Relaxed structures: P-6m2 WN(0001) on P21 HfZrO4(102) [ferroelectric hafnia (210)]

8 cells of WN(0001) on 1 of HfZrO4(102), with [10-10] along [010]; the film is strained by +2.7% and −0.1% in the plane and −0.8% along its normal. The learned potential PET-MAD placed the film on the substrate, for up to three pairs of terminations. DFT then relaxed up to 6 Å on each side of the interface, with the rest of the substrate held and the rest of the film rigid, and the same atoms of each slab alone.

The strained slab of P-6m2 WN(0001) alone (32 N and 32 W atoms), relaxed in r2SCAN+rVV10:
64
Lattice="5.0603 0 0 0 11.3636 0 0 0 23.04" pbc="T T F"
W 1.365 0.352 6.698
W 3.895 1.773 6.698
W 1.365 3.193 6.698
W 3.895 4.614 6.698
W 1.365 6.034 6.698
W 3.895 7.454 6.698
W 1.365 8.875 6.698
W 3.895 10.295 6.698
N 2.996 0.353 8.088
N 0.466 1.773 8.088
N 2.996 3.193 8.088
N 0.466 4.614 8.088
N 2.996 6.035 8.088
N 0.466 7.455 8.088
N 2.996 8.875 8.088
N 0.466 10.296 8.088
W 1.328 0.352 9.479
W 3.858 1.773 9.479
W 1.328 3.193 9.479
W 3.858 4.614 9.479
W 1.328 6.034 9.479
W 3.858 7.455 9.479
W 1.328 8.875 9.479
W 3.858 10.296 9.479
N 3.026 0.352 10.926
N 0.495 1.773 10.926
N 3.026 3.193 10.926
N 0.495 4.614 10.926
N 3.026 6.034 10.926
N 0.495 7.455 10.926
N 3.026 8.875 10.926
N 0.495 10.296 10.926
W 1.362 0.352 12.334
W 3.892 1.773 12.334
W 1.362 3.193 12.334
W 3.892 4.614 12.334
W 1.362 6.034 12.334
W 3.892 7.455 12.334
W 1.362 8.875 12.334
W 3.892 10.296 12.334
N 3.035 0.352 13.684
N 0.505 1.772 13.684
N 3.035 3.193 13.684
N 0.505 4.613 13.684
N 3.035 6.034 13.684
N 0.505 7.454 13.684
N 3.035 8.875 13.684
N 0.505 10.295 13.684
W 1.329 0.353 15.232
W 3.859 1.773 15.232
W 1.329 3.194 15.232
W 3.859 4.614 15.232
W 1.329 6.035 15.232
W 3.859 7.455 15.232
W 1.329 8.876 15.232
W 3.859 10.296 15.232
N 2.99 0.356 16.343
N 0.46 1.776 16.343
N 2.99 3.197 16.343
N 0.46 4.617 16.343
N 2.99 6.037 16.343
N 0.46 7.458 16.343
N 2.99 8.878 16.343
N 0.46 10.299 16.343

The interface (16 Hf, 32 N, 64 O, 32 W and 16 Zr atoms), relaxed in r2SCAN+rVV10:
160
Lattice="5.0603 0 0 0 11.3636 0 0 0 43.2" pbc="T T F"
O 3.863 0.816 6.807
O 4.167 6.34 6.783
Hf 4.895 10.657 7.473
Zr 2.976 5.015 7.597
O 3.683 9.043 7.573
O 1.099 8.945 7.747
O 4.101 3.392 7.772
O 1.585 3.357 7.856
O 1.571 0.053 8.171
Hf 2.758 1.746 8.207
Zr 4.928 7.431 8.304
O 1.618 6.195 8.509
Zr 2.411 9.535 9.189
O 4.08 5.517 9.321
O 4.12 10.899 9.275
Hf 0.184 3.65 9.466
O 3.896 2.052 9.887
O 3.73 8.04 10.018
O 1.351 1.99 10.101
O 1.188 7.996 10.216
O 1.826 4.446 10.513
Hf 2.453 6.366 10.539
O 1.762 10.671 10.828
Zr 0.037 0.485 10.861
O 4.407 3.862 11.53
Zr 2.586 2.762 11.617
Hf 5.035 8.244 11.884
O 4.311 10.126 11.894
O 3.782 6.528 12.189
O 1.254 6.458 12.344
O 3.784 1.19 12.394
O 1.252 1.119 12.549
O 1.805 8.882 12.822
Hf 2.516 10.784 12.845
Zr 5.04 4.938 13.135
O 1.832 3.837 13.16
Zr 2.51 7.18 13.93
O 4.362 8.28 13.905
Hf 5.046 1.334 14.22
O 4.335 3.236 14.243
O 3.782 10.998 14.516
O 3.784 5.66 14.721
O 1.254 10.928 14.671
O 1.252 5.589 14.876
O 1.805 1.988 15.149
Hf 2.516 3.89 15.172
O 1.832 8.307 15.487
Zr 5.04 9.408 15.462
O 4.362 1.387 16.232
Zr 2.51 0.286 16.257
Hf 5.046 5.804 16.547
O 4.335 7.706 16.57
O 3.782 4.105 16.843
O 1.254 4.034 16.998
O 3.784 10.13 17.048
O 1.252 10.059 17.203
O 1.805 6.458 17.475
Hf 2.516 8.36 17.499
O 1.832 1.414 17.814
Zr 5.04 2.514 17.789
Zr 2.51 4.756 18.584
O 4.362 5.857 18.558
O 4.335 0.813 18.897
Hf 5.046 10.274 18.873
O 3.782 8.575 19.17
O 1.254 8.504 19.324
O 3.784 3.236 19.375
O 1.244 3.157 19.53
Hf 2.516 1.462 19.843
O 1.807 10.923 19.796
O 1.871 5.872 20.15
Zr 0.016 6.952 20.106
Zr 2.54 9.213 20.883
O 4.322 10.351 20.902
Hf 5.055 3.365 21.209
O 4.39 5.262 21.254
O 3.759 1.722 21.515
O 3.824 7.684 21.644
O 1.22 1.578 21.655
O 1.308 7.622 21.841
O 1.821 4.019 22.103
Hf 2.595 5.924 22.221
O 1.683 10.228 22.44
Zr 4.992 0.126 22.508
Zr 2.45 2.279 23.297
O 4.339 3.452 23.31
Hf 0.087 7.824 23.449
O 4.156 9.628 23.609
O 3.675 0.739 23.946
O 1.298 6.074 23.866
O 3.888 6.258 23.894
O 1.211 0.679 24.145
Hf 2.434 10.402 24.343
Zr 0.136 4.648 24.63
O 1.766 3.512 24.695
O 1.432 8.716 24.652
N 4.995 3.402 26.734
N 5.013 6.158 26.733
N 2.477 10.467 26.702
N 5.003 0.52 26.769
N 2.465 1.952 26.779
N 2.483 4.784 26.8
N 2.473 7.616 26.784
N 5.003 9.036 26.779
W 3.353 0.53 27.877
W 0.811 1.945 27.863
W 3.335 3.361 27.913
W 0.839 4.781 27.944
W 3.349 6.205 27.889
W 0.817 7.617 27.883
W 3.345 9.033 27.89
W 0.806 10.46 27.88
N 5.043 0.521 29.395
N 2.51 1.933 29.404
N 5.046 3.353 29.385
N 2.528 4.785 29.411
N 5.044 6.205 29.385
N 2.515 7.623 29.405
N 5.042 9.04 29.399
N 2.511 10.466 29.358
W 3.352 0.515 30.769
W 0.824 1.938 30.769
W 3.357 3.355 30.779
W 0.822 4.779 30.78
W 3.36 6.204 30.781
W 0.824 7.622 30.772
W 3.35 9.046 30.77
W 0.825 10.461 30.767
N 5.022 0.518 32.178
N 2.492 1.938 32.178
N 5.022 3.359 32.178
N 2.492 4.779 32.178
N 5.022 6.2 32.178
N 2.492 7.62 32.178
N 5.022 9.041 32.178
N 2.492 10.461 32.178
W 3.346 0.519 33.627
W 0.816 1.94 33.627
W 3.346 3.36 33.627
W 0.816 4.781 33.627
W 3.346 6.201 33.627
W 0.816 7.622 33.627
W 3.346 9.042 33.627
W 0.816 10.463 33.627
N 5.021 0.52 34.981
N 2.491 1.94 34.981
N 5.021 3.36 34.981
N 2.491 4.781 34.981
N 5.021 6.202 34.981
N 2.491 7.622 34.981
N 5.021 9.042 34.981
N 2.491 10.463 34.981
W 3.356 0.524 36.403
W 0.826 1.944 36.403
W 3.356 3.365 36.403
W 0.826 4.785 36.403
W 3.356 6.205 36.403
W 0.826 7.626 36.403
W 3.356 9.046 36.403
W 0.826 10.467 36.403

The strained slab of P-6m2 WN(0001) alone (32 N and 32 W atoms), relaxed in r2SCAN+rVV10:
64
Lattice="5.0603 0 0 0 11.3636 0 0 0 23.04" pbc="T T F"
N 5.046 0.494 6.71
N 2.516 1.914 6.71
N 5.046 3.334 6.71
N 2.516 4.755 6.71
N 5.046 6.175 6.71
N 2.516 7.596 6.71
N 5.046 9.016 6.71
N 2.516 10.437 6.71
W 3.393 0.493 7.81
W 0.863 1.914 7.809
W 3.393 3.334 7.809
W 0.863 4.755 7.809
W 3.393 6.175 7.81
W 0.863 7.596 7.809
W 3.393 9.016 7.809
W 0.863 10.437 7.809
N 0.033 0.493 9.34
N 2.564 1.914 9.34
N 0.034 3.334 9.34
N 2.564 4.755 9.34
N 0.033 6.175 9.34
N 2.563 7.596 9.34
N 0.033 9.016 9.34
N 2.563 10.436 9.34
W 3.404 0.493 10.709
W 0.874 1.914 10.709
W 3.404 3.334 10.709
W 0.874 4.755 10.709
W 3.404 6.175 10.709
W 0.874 7.596 10.709
W 3.404 9.016 10.709
W 0.874 10.436 10.709
N 0.008 0.493 12.114
N 2.538 1.914 12.114
N 0.008 3.334 12.114
N 2.538 4.755 12.114
N 0.008 6.175 12.114
N 2.538 7.596 12.114
N 0.008 9.016 12.114
N 2.538 10.436 12.114
W 3.393 0.495 13.563
W 0.863 1.915 13.563
W 3.393 3.336 13.563
W 0.863 4.756 13.563
W 3.393 6.177 13.563
W 0.863 7.597 13.563
W 3.393 9.018 13.563
W 0.863 10.438 13.563
N 0.007 0.495 14.918
N 2.537 1.915 14.918
N 0.007 3.336 14.918
N 2.537 4.756 14.918
N 0.007 6.177 14.918
N 2.537 7.597 14.918
N 0.007 9.018 14.918
N 2.537 10.438 14.918
W 3.402 0.499 16.34
W 0.872 1.92 16.34
W 3.402 3.34 16.34
W 0.872 4.76 16.34
W 3.402 6.181 16.34
W 0.872 7.601 16.34
W 3.402 9.022 16.34
W 0.872 10.442 16.34
